Relaxed crystal structures

MgGaSiAs3 (Cc), relaxed in r2SCAN+rVV10:
{"group": "Cc", "cell": {"a": 12.092, "b": 6.999, "c": 6.549, "beta": 90.02}, "sites": [["Mg", "4a", 0, 0.3378, 0], ["Ga", "4a", 0.1704, 0.8403, 0.003], ["Si", "4a", 0.8345, 0.8414, -0.0061], ["As", "4a", 0.1808, 0.831, 0.3772], ["As", "4a", 0.8261, 0.8453, 0.36], ["As", "4a", 0.9975, 0.3048, 0.3933]]}

CaGaSiAs3 (Cc), relaxed in r2SCAN+rVV10:
{"group": "Cc", "cell": {"a": 12.682, "b": 7.424, "c": 6.342, "beta": 89.74}, "sites": [["Ca", "4a", 0, 0.3273, 0], ["Ga", "4a", 0.1733, 0.8422, 0.0753], ["Si", "4a", 0.8352, 0.842, 0.0639], ["As", "4a", 0.1997, 0.8498, 0.4535], ["As", "4a", 0.8063, 0.8675, 0.4304], ["As", "4a", 0.9993, 0.2811, 0.4784]]}

LiGaSiAs2Te (Cc), relaxed in r2SCAN+rVV10:
{"group": "Cc", "cell": {"a": 12.488, "b": 7.065, "c": 6.538, "beta": 90.01}, "sites": [["Li", "4a", 0, 0.3259, 0], ["Ga", "4a", 0.1849, 0.8528, 0.0393], ["Si", "4a", 0.8233, 0.8517, 1.0272], ["As", "4a", 0.1776, 0.824, 0.4107], ["As", "4a", 0.8289, 0.8397, 0.3918], ["Te", "4a", 0.9983, 0.2979, 0.4121]]}

MgGaSiAs3 (Cc), relaxed in r2SCAN+rVV10:
{"group": "Cc", "cell": {"a": 6.992, "b": 12.129, "c": 6.945, "beta": 109.98}, "sites": [["Mg", "4a", 0, 0.0807, 0], ["Ga", "4a", 0.011, 0.4138, -0.0073], ["Si", "4a", 0.4951, 0.244, 1.0007], ["As", "4a", 0.3761, 0.4001, 0.1132], ["As", "4a", 0.3662, 0.2438, 0.6281], ["As", "4a", 0.3909, 0.0812, 0.1179]]}

MgGaGeAs3 (Cc), relaxed in r2SCAN+rVV10:
{"group": "Cc", "cell": {"a": 12.221, "b": 7.057, "c": 6.638, "beta": 89.95}, "sites": [["Mg", "4a", 0, 0.3379, 0], ["Ga", "4a", 0.1676, 0.8407, -0.0005], ["Ge", "4a", 0.8321, 0.8391, 0.9927], ["As", "4a", 0.1752, 0.835, 0.3697], ["As", "4a", 0.8252, 0.8374, 0.3648], ["As", "4a", -0.0009, 0.3093, 0.3884]]}

MgGaSiAs3 (C2221), relaxed in r2SCAN+rVV10:
{"group": "C222_1", "cell": {"a": 5.858, "b": 16.464, "c": 5.716}, "sites": [["Mg", "4b", 0, 0.4154, 0.25], ["Ga", "4b", 0, 0.7547, 0.25], ["Si", "4b", 0, 0.0823, 0.25], ["As", "4a", 0.2221, 0, 0], ["As", "8c", 0.2399, 0.1667, 0.4748]]}

MgGaSiAs3 (P2221), relaxed in r2SCAN+rVV10:
{"group": "P222_1", "cell": {"a": 5.755, "b": 16.44, "c": 5.822}, "sites": [["Si", "2c", 0, 0.0849, 0.25], ["Si", "2d", 0.5, 0.2517, 0.25], ["Mg", "2d", 0.5, 0.9205, 0.25], ["Mg", "2c", 0, 0.7556, 0.25], ["Ga", "2c", 0, 0.4118, 0.25], ["Ga", "2d", 0.5, 0.5794, 0.25], ["As", "2a", 0.2097, 0, 0], ["As", "4e", 0.2586, 0.1652, 0.4664], ["As", "4e", 0.2681, 0.3322, 0.0036], ["As", "2b", 0.7638, 0.5, 0]]}

MgGaSiAs3 (Cc), relaxed in r2SCAN+rVV10:
{"group": "Cc", "cell": {"a": 6.906, "b": 12.268, "c": 6.818, "beta": 106.84}, "sites": [["Mg", "4a", 0, 0.0847, 0], ["Si", "4a", 0.0189, 0.4181, 0.008], ["Ga", "4a", 0.5049, 0.2443, 0.9994], ["As", "4a", 0.3674, 0.4063, 0.1104], ["As", "4a", 0.3777, 0.2354, 0.6235], ["As", "4a", 0.3966, 0.0761, 0.1406]]}
